Relaxed crystal structures

GdBi17Sb6Se36 (Pm), relaxed in r2SCAN+rVV10:
{"group": "Pm", "cell": {"a": 12.215, "b": 12.292, "c": 12.277, "beta": 108.08}, "sites": [["Gd", "1a", 0.657, 0, 0.5692], ["Bi", "2c", 0.6527, 0.3333, 0.5688], ["Bi", "1a", 0.046, 0, 0.3363], ["Bi", "2c", 0.045, 0.3332, 0.3362], ["Bi", "1a", 0.4232, 0, 0.8507], ["Bi", "2c", 0.424, 0.3333, 0.8527], ["Sb", "1a", 0.8147, 0, 0.023], ["Sb", "2c", 0.8148, 0.3333, 0.0222], ["Se", "1a", 0.0355, 0, 0.8875], ["Se", "2c", 0.0358, 0.3336, 0.8873], ["Se", "1a", 0.2346, 0, 0.2613], ["Se", "2c", 0.2336, 0.333, 0.2612], ["Se", "1a", 0.3907, 0, 0.0684], ["Se", "2c", 0.3912, 0.333, 0.0701], ["Se", "1a", 0.4372, 0, 0.6073], ["Se", "2c", 0.4317, 0.3335, 0.6083], ["Se", "1a", 0.7525, 0, 0.2096], ["Se", "2c", 0.7518, 0.3333, 0.2087], ["Se", "1a", 0.8701, 0, 0.5083], ["Se", "2c", 0.8707, 0.3331, 0.5075], ["Bi", "1b", 0.9549, 0.5, 0.665], ["Bi", "2c", 0.9544, 0.1667, 0.6651], ["Bi", "1b", 0.5758, 0.5, 0.1476], ["Bi", "2c", 0.5756, 0.1667, 0.1482], ["Bi", "1b", 0.3461, 0.5, 0.4297], ["Bi", "2c", 0.3483, 0.1661, 0.4319], ["Sb", "1b", 0.185, 0.5, 0.9784], ["Sb", "2c", 0.1854, 0.1666, 0.9782], ["Se", "1b", 0.9638, 0.5, 0.1132], ["Se", "2c", 0.9641, 0.1668, 0.1134], ["Se", "1b", 0.7657, 0.5, 0.739], ["Se", "2c", 0.7641, 0.165, 0.7367], ["Se", "1b", 0.6083, 0.5, 0.93], ["Se", "2c", 0.6083, 0.1663, 0.9308], ["Se", "1b", 0.5679, 0.5, 0.3916], ["Se", "2c", 0.5699, 0.1642, 0.3946], ["Se", "1b", 0.2477, 0.5, 0.7918], ["Se", "2c", 0.2469, 0.1669, 0.7909], ["Se", "1b", 0.1299, 0.5, 0.4934], ["Se", "2c", 0.1304, 0.167, 0.4931]]}

EuBi17Sb6Se35Br (Pm), relaxed in r2SCAN+rVV10:
{"group": "Pm", "cell": {"a": 12.24, "b": 12.334, "c": 12.317, "beta": 108.17}, "sites": [["Eu", "1a", 0.6592, 0, 0.5682], ["Bi", "2c", 0.6543, 0.3322, 0.567], ["Bi", "1a", 0.0428, 0, 0.3385], ["Bi", "2c", 0.0422, 0.3341, 0.3363], ["Bi", "1a", 0.4256, 0, 0.8654], ["Bi", "2c", 0.4259, 0.3327, 0.8536], ["Sb", "1a", 0.8146, 0, 0.0239], ["Sb", "2c", 0.8157, 0.3324, 0.0233], ["Se", "1a", 0.0348, 0, 0.887], ["Se", "2c", 0.0367, 0.3349, 0.8872], ["Se", "1a", 0.2295, 0, 0.257], ["Se", "2c", 0.233, 0.335, 0.2594], ["Se", "1a", 0.3926, 0, 0.0747], ["Se", "2c", 0.3933, 0.3328, 0.0689], ["Br", "1a", 0.4317, 0, 0.6105], ["Se", "2c", 0.4323, 0.3307, 0.6053], ["Se", "1a", 0.7534, 0, 0.2104], ["Se", "2c", 0.753, 0.3342, 0.2093], ["Se", "1a", 0.8768, 0, 0.5088], ["Se", "2c", 0.8723, 0.333, 0.5068], ["Bi", "1b", 0.9546, 0.5, 0.6634], ["Bi", "2c", 0.9553, 0.1669, 0.6654], ["Bi", "1b", 0.575, 0.5, 0.147], ["Bi", "2c", 0.5784, 0.1683, 0.1507], ["Bi", "1b", 0.3525, 0.5, 0.4384], ["Bi", "2c", 0.3407, 0.1744, 0.4141], ["Sb", "1b", 0.1858, 0.5, 0.9758], ["Sb", "2c", 0.1824, 0.1674, 0.9765], ["Se", "1b", 0.9645, 0.5, 0.1146], ["Se", "2c", 0.9638, 0.167, 0.1142], ["Se", "1b", 0.7643, 0.5, 0.7349], ["Se", "2c", 0.7685, 0.1707, 0.7394], ["Se", "1b", 0.6083, 0.5, 0.9306], ["Se", "2c", 0.6101, 0.1665, 0.9307], ["Se", "1b", 0.568, 0.5, 0.3913], ["Se", "2c", 0.5634, 0.1691, 0.3866], ["Se", "1b", 0.2496, 0.5, 0.7913], ["Se", "2c", 0.2488, 0.1659, 0.7933], ["Se", "1b", 0.1298, 0.5, 0.4923], ["Se", "2c", 0.1314, 0.1684, 0.4909]]}

Bi17CmSb6Se36 (Pm), relaxed in r2SCAN+rVV10:
{"group": "Pm", "cell": {"a": 12.228, "b": 12.295, "c": 12.273, "beta": 108.09}, "sites": [["Cm", "1a", 0.6567, 0, 0.5708], ["Bi", "2c", 0.6528, 0.3336, 0.5686], ["Bi", "1a", 0.0456, 0, 0.3365], ["Bi", "2c", 0.0448, 0.3334, 0.3357], ["Bi", "1a", 0.4231, 0, 0.8509], ["Bi", "2c", 0.4241, 0.3332, 0.8525], ["Sb", "1a", 0.8144, 0, 0.0231], ["Sb", "2c", 0.8145, 0.3332, 0.0219], ["Se", "1a", 0.036, 0, 0.8877], ["Se", "2c", 0.0364, 0.3337, 0.8876], ["Se", "1a", 0.2338, 0, 0.261], ["Se", "2c", 0.2331, 0.3332, 0.2607], ["Se", "1a", 0.3907, 0, 0.0688], ["Se", "2c", 0.3914, 0.333, 0.0701], ["Se", "1a", 0.4344, 0, 0.607], ["Se", "2c", 0.4318, 0.3335, 0.608], ["Se", "1a", 0.7524, 0, 0.2097], ["Se", "2c", 0.7517, 0.3332, 0.2086], ["Se", "1a", 0.8712, 0, 0.5087], ["Se", "2c", 0.8708, 0.3331, 0.5076], ["Bi", "1b", 0.9548, 0.5, 0.6652], ["Bi", "2c", 0.9551, 0.167, 0.6654], ["Bi", "1b", 0.5759, 0.5, 0.1475], ["Bi", "2c", 0.5755, 0.1667, 0.1481], ["Bi", "1b", 0.3459, 0.5, 0.4297], ["Bi", "2c", 0.3475, 0.1663, 0.4311], ["Sb", "1b", 0.1855, 0.5, 0.9783], ["Sb", "2c", 0.1858, 0.1666, 0.9783], ["Se", "1b", 0.9632, 0.5, 0.1128], ["Se", "2c", 0.9637, 0.1668, 0.1133], ["Se", "1b", 0.7657, 0.5, 0.7389], ["Se", "2c", 0.7659, 0.1667, 0.7384], ["Se", "1b", 0.6082, 0.5, 0.9298], ["Se", "2c", 0.6081, 0.1662, 0.9303], ["Se", "1b", 0.5679, 0.5, 0.3917], ["Se", "2c", 0.569, 0.165, 0.3937], ["Se", "1b", 0.248, 0.5, 0.7916], ["Se", "2c", 0.2471, 0.1669, 0.791], ["Se", "1b", 0.1299, 0.5, 0.4931], ["Se", "2c", 0.1303, 0.1673, 0.4928]]}

GdBi17Sb6TeSe35 (Pm), relaxed in r2SCAN+rVV10:
{"group": "Pm", "cell": {"a": 12.255, "b": 12.307, "c": 12.324, "beta": 108.29}, "sites": [["Gd", "1a", 0.668, 0, 0.5633], ["Bi", "2c", 0.653, 0.3334, 0.5671], ["Bi", "1a", 0.0472, 0, 0.3391], ["Bi", "2c", 0.0451, 0.3342, 0.3348], ["Bi", "1a", 0.4228, 0, 0.8636], ["Bi", "2c", 0.4234, 0.3326, 0.8519], ["Sb", "1a", 0.8136, 0, 0.0246], ["Sb", "2c", 0.8132, 0.333, 0.0231], ["Se", "1a", 0.0352, 0, 0.8899], ["Se", "2c", 0.0361, 0.3332, 0.889], ["Se", "1a", 0.2313, 0, 0.2603], ["Se", "2c", 0.2299, 0.3354, 0.2564], ["Se", "1a", 0.3918, 0, 0.0812], ["Se", "2c", 0.3912, 0.3333, 0.0681], ["Te", "1a", 0.4375, 0, 0.6151], ["Se", "2c", 0.4317, 0.3346, 0.6049], ["Se", "1a", 0.752, 0, 0.2108], ["Se", "2c", 0.7519, 0.3342, 0.2094], ["Se", "1a", 0.8809, 0, 0.5117], ["Se", "2c", 0.8729, 0.333, 0.509], ["Bi", "1b", 0.9544, 0.5, 0.6658], ["Bi", "2c", 0.957, 0.169, 0.6693], ["Bi", "1b", 0.5758, 0.5, 0.147], ["Bi", "2c", 0.5763, 0.167, 0.1501], ["Bi", "1b", 0.3463, 0.5, 0.428], ["Bi", "2c", 0.3465, 0.1693, 0.426], ["Sb", "1b", 0.1869, 0.5, 0.978], ["Sb", "2c", 0.1846, 0.1669, 0.9806], ["Se", "1b", 0.9619, 0.5, 0.1119], ["Se", "2c", 0.9624, 0.1666, 0.1142], ["Se", "1b", 0.7653, 0.5, 0.7378], ["Se", "2c", 0.7646, 0.1642, 0.7346], ["Se", "1b", 0.6064, 0.5, 0.9294], ["Se", "2c", 0.6074, 0.1665, 0.9317], ["Se", "1b", 0.5689, 0.5, 0.3906], ["Se", "2c", 0.5718, 0.165, 0.3933], ["Se", "1b", 0.2471, 0.5, 0.7912], ["Se", "2c", 0.2467, 0.1653, 0.7947], ["Se", "1b", 0.1318, 0.5, 0.4921], ["Se", "2c", 0.1346, 0.1693, 0.4922]]}

Bi19Sb5Se36 (Pm), no spin, relaxed in r2SCAN+rVV10:
{"group": "Pm", "cell": {"a": 12.188, "b": 12.301, "c": 12.299, "beta": 107.91}, "sites": [["Bi", "1a", 0.657, 0, 0.5692], ["Bi", "2c", 0.6569, 0.3337, 0.57], ["Bi", "1a", 0.048, 0, 0.3351], ["Bi", "2c", 0.0496, 0.3332, 0.3367], ["Bi", "1a", 0.4274, 0, 0.8531], ["Bi", "2c", 0.4279, 0.3337, 0.8525], ["Bi", "1a", 0.8186, 0, 0.0088], ["Sb", "2c", 0.8238, 0.3342, 0.0237], ["Se", "1a", 0.039, 0, 0.8876], ["Se", "2c", 0.0402, 0.3344, 0.8857], ["Se", "1a", 0.2379, 0, 0.2609], ["Se", "2c", 0.2398, 0.334, 0.2628], ["Se", "1a", 0.3956, 0, 0.0702], ["Se", "2c", 0.3943, 0.333, 0.069], ["Se", "1a", 0.435, 0, 0.6081], ["Se", "2c", 0.4347, 0.3325, 0.6083], ["Se", "1a", 0.7561, 0, 0.2069], ["Se", "2c", 0.7568, 0.3341, 0.2082], ["Se", "1a", 0.8748, 0, 0.5075], ["Se", "2c", 0.8744, 0.3327, 0.5077], ["Bi", "1b", 0.9593, 0.5, 0.6638], ["Bi", "2c", 0.9598, 0.1663, 0.6645], ["Bi", "1b", 0.5799, 0.5, 0.1465], ["Bi", "2c", 0.5822, 0.1653, 0.1484], ["Bi", "1b", 0.3514, 0.5, 0.4322], ["Bi", "2c", 0.3513, 0.1663, 0.431], ["Sb", "1b", 0.1909, 0.5, 0.9786], ["Sb", "2c", 0.1887, 0.1681, 0.9789], ["Se", "1b", 0.972, 0.5, 0.1151], ["Se", "2c", 0.9727, 0.1722, 0.1144], ["Se", "1b", 0.77, 0.5, 0.7391], ["Se", "2c", 0.7707, 0.1659, 0.7402], ["Se", "1b", 0.6109, 0.5, 0.9301], ["Se", "2c", 0.6138, 0.1658, 0.9307], ["Se", "1b", 0.5745, 0.5, 0.3942], ["Se", "2c", 0.5739, 0.1668, 0.3929], ["Se", "1b", 0.253, 0.5, 0.7911], ["Se", "2c", 0.2512, 0.1663, 0.7921], ["Se", "1b", 0.134, 0.5, 0.4939], ["Se", "2c", 0.1334, 0.1658, 0.4927]]}

GdBi18Sb5Se36 (Pm), relaxed in r2SCAN+rVV10:
{"group": "Pm", "cell": {"a": 12.171, "b": 12.31, "c": 12.192, "beta": 108.03}, "sites": [["Bi", "1a", 0.657, 0, 0.5692], ["Bi", "2c", 0.6566, 0.3345, 0.5762], ["Bi", "1a", 0.0414, 0, 0.33], ["Bi", "2c", 0.0478, 0.3321, 0.3308], ["Bi", "1a", 0.4248, 0, 0.8571], ["Bi", "2c", 0.4264, 0.3327, 0.8534], ["Gd", "1a", 0.8143, 0, 0.9626], ["Sb", "2c", 0.8272, 0.3327, 0.0218], ["Se", "1a", 0.0387, 0, 0.8925], ["Se", "2c", 0.0435, 0.3356, 0.8884], ["Se", "1a", 0.2346, 0, 0.259], ["Se", "2c", 0.2411, 0.334, 0.2618], ["Se", "1a", 0.3985, 0, 0.0768], ["Se", "2c", 0.3945, 0.3325, 0.0723], ["Se", "1a", 0.4347, 0, 0.6097], ["Se", "2c", 0.431, 0.3323, 0.6092], ["Se", "1a", 0.7603, 0, 0.1921], ["Se", "2c", 0.7593, 0.3348, 0.2084], ["Se", "1a", 0.8754, 0, 0.5101], ["Se", "2c", 0.8723, 0.3305, 0.5131], ["Bi", "1b", 0.9607, 0.5, 0.6677], ["Bi", "2c", 0.9651, 0.1647, 0.6701], ["Bi", "1b", 0.5821, 0.5, 0.147], ["Bi", "2c", 0.5921, 0.16, 0.1518], ["Bi", "1b", 0.3473, 0.5, 0.4347], ["Bi", "2c", 0.3483, 0.165, 0.4315], ["Sb", "1b", 0.1997, 0.5, 0.9859], ["Sb", "2c", 0.1895, 0.1719, 0.9879], ["Se", "1b", 0.9744, 0.5, 0.1149], ["Se", "2c", 0.9684, 0.1703, 0.1089], ["Se", "1b", 0.7728, 0.5, 0.7463], ["Se", "2c", 0.7788, 0.1596, 0.7541], ["Se", "1b", 0.6074, 0.5, 0.9298], ["Se", "2c", 0.6165, 0.1625, 0.9293], ["Se", "1b", 0.5794, 0.5, 0.4056], ["Se", "2c", 0.5757, 0.1677, 0.3974], ["Se", "1b", 0.2546, 0.5, 0.7921], ["Se", "2c", 0.2494, 0.1649, 0.7966], ["Se", "1b", 0.1294, 0.5, 0.4905], ["Se", "2c", 0.1307, 0.1652, 0.4908]]}
